Relaxed point defects in CuAlCd2Te4 (I-42m)

Each is one defect in a periodic cell, named by the atoms that it adds and removes. Nearby atoms may have rearranged, and its site needn't be the most stable one. Unless it was free, the lattice is the bulk crystal's, which may come from another functional.

One interstitial H atom (Al6Cd12Cu6HTe24, charge +1), loosely relaxed in HSE06:
49
Lattice="3.1349 -9.4046 -6.3306 3.1349 9.4046 -6.3306 9.4046 -3.1349 6.3306" pbc="T T T"
Cd 6.275 -3.156 -9.511
Cd 9.512 -0.141 -9.374
Cd 6.122 3.25 -9.381
Te 4.688 -4.689 -7.763
Te 7.805 -1.6 -7.737
Te 4.675 1.542 -7.74
Al 6.394 -6.147 -6.436
Cu 3.142 -3.111 -6.326
Cu 9.416 -3.127 -6.332
Al 6.272 0.006 -6.316
Al 12.536 -0.007 -6.3
Al 6.26 6.26 -6.303
H 3.985 -8.518 -5.749
Te 14.03 -4.759 -4.863
Te 7.873 -4.664 -4.877
Te 4.7 -1.561 -4.904
Te 10.955 -1.562 -4.904
Te 7.847 1.572 -4.915
Te 4.689 4.685 -4.913
Te 4.944 -7.598 -4.686
Cd 9.43 -6.278 -3.159
Cd 6.262 -3.104 -3.161
Cd 12.492 -3.123 -3.161
Cd 3.134 0.03 -3.193
Cd 9.399 0.009 -3.16
Cd 6.289 3.141 -3.185
Cd 12.504 3.138 -3.178
Cd 9.4 6.252 -3.165
Te 1.596 -1.581 -1.453
Te 10.966 -10.951 -1.438
Te 7.861 -7.831 -1.403
Te 4.708 -4.683 -1.409
Te 10.965 -4.706 -1.412
Te 7.837 -1.559 -1.424
Te 4.721 1.564 -1.441
Te 10.968 1.567 -1.424
Te 7.829 4.704 -1.424
Cu 12.245 5.95 -0.273
Cu 6.268 -6.27 -0.001
Al 9.392 -3.135 -0.004
Cu 6.275 -0.002 -0.001
Cu 12.529 0.001 -0.006
Al 9.366 3.101 -0.014
Te 10.968 -7.808 1.41
Te 7.821 -4.701 1.414
Te 4.714 -1.568 1.414
Te 10.965 -1.564 1.407
Te 7.818 1.542 1.428
Cd 9.421 -0.004 3.14

One interstitial H atom (Al6Cd12Cu6HTe24, atomic moments summing to 0.6 μB), loosely relaxed in HSE06:
49
Lattice="3.1349 -9.4046 -6.3306 3.1349 9.4046 -6.3306 9.4046 -3.1349 6.3306" pbc="T T T"
Cu 6.452 -0.2 -12.414
Cd 6.276 -3.078 -9.563
Te 4.717 -4.659 -7.799
Te 7.839 -1.553 -7.784
Te 4.693 1.569 -7.77
Al 6.308 -6.182 -6.371
Cu 9.411 -3.114 -6.354
Al 6.275 0.004 -6.356
Cu 3.144 -3.127 -6.347
H 4.191 8.32 -5.123
Te 4.675 4.721 -4.954
Te 4.752 -7.694 -4.889
Te 7.873 -4.654 -4.909
Te 13.941 -4.748 -4.888
Te 4.7 -1.551 -4.931
Te 10.953 -1.545 -4.928
Te 7.826 1.584 -4.926
Cd 6.244 -9.399 -3.222
Cd 9.377 -6.271 -3.16
Cd 6.256 -3.122 -3.183
Cd 3.151 0.05 -3.209
Cd 9.385 0.019 -3.179
Cd 6.234 3.149 -3.212
Cd 3.104 -6.203 -3.138
Cd 12.461 -3.101 -3.141
Te 1.6 -1.597 -1.525
Te 7.806 4.699 -1.46
Te 7.858 -7.887 -1.436
Te 4.72 -4.689 -1.421
Te 10.945 -4.704 -1.411
Te 7.829 -1.563 -1.442
Te 4.702 1.586 -1.432
Te 10.951 1.578 -1.436
Te 11.075 -11.073 -1.325
Al 9.447 -9.441 -0.015
Cu 6.28 -6.297 -0.023
Al 3.133 -3.113 -0.008
Al 9.383 -3.126 -0.003
Cu 6.264 -0.007 -0.01
Cu 12.524 -0.001 -0.021
Al 9.31 3.085 -0.026
Te 10.971 -7.82 1.398
Te 7.797 -4.69 1.403
Te 4.71 -1.565 1.428
Te 10.949 -1.545 1.411
Te 7.792 1.522 1.45
Cd 9.357 -6.279 3.109
Cd 6.3 -3.114 3.203
Cd 9.393 -0.022 3.209

One interstitial H atom (Al6Cd12Cu6HTe24, charge -1), relaxed in HSE06:
49
Lattice="3.1349 -9.4046 -6.3306 3.1349 9.4046 -6.3306 9.4046 -3.1349 6.3306" pbc="T T T"
Cd 6.259 -3.216 -9.496
Te 7.848 -1.558 -7.812
Te 4.702 1.56 -7.809
Te 4.663 -4.717 -7.742
Cu 9.384 -3.118 -6.351
Al 6.276 -0.008 -6.387
Al 6.25 -6.264 -6.324
Al 5.807 6.735 -5.97
Cu 3.89 8.686 -5.765
Te 4.714 -1.56 -4.955
Te 10.963 -1.539 -4.957
Te 7.825 1.583 -4.96
Te 4.688 -7.789 -4.873
Te 7.791 -4.654 -4.912
Te 14.107 -4.745 -4.909
Te 4.626 4.601 -4.92
H 4.854 7.645 -4.878
Cd 3.187 0.097 -3.289
Cd 6.33 -9.343 -3.175
Cd 9.366 -6.231 -3.191
Cd 12.541 -3.114 -3.232
Cd 9.375 0.002 -3.224
Cd 6.273 3.135 -3.194
Cd 3.174 -6.15 -3.096
Cd 6.136 -3.205 -3.103
Te 1.55 -1.546 -1.738
Te 10.961 -4.663 -1.459
Te 7.81 -1.562 -1.491
Te 10.943 1.575 -1.474
Te 7.826 4.716 -1.456
Te 10.97 -10.958 -1.352
Te 7.793 -7.73 -1.401
Te 4.691 1.592 -1.437
Te 4.493 -4.508 -1.292
Al 9.381 -9.352 -0.076
Cu 6.119 -6.14 -0.106
Cu 12.505 -0.034 -0.064
Cu 12.51 -6.245 -0.013
Al 9.364 -3.114 -0.038
Cu 6.308 0.038 -0.04
Al 9.395 3.147 -0.033
Te 10.957 -7.835 1.395
Te 7.747 -4.651 1.364
Te 4.784 -1.47 1.433
Te 10.907 -1.516 1.378
Te 7.818 1.603 1.407
Cd 9.297 -6.29 3.031
Cd 6.293 -3.049 3.2
Cd 9.323 -0.007 3.186
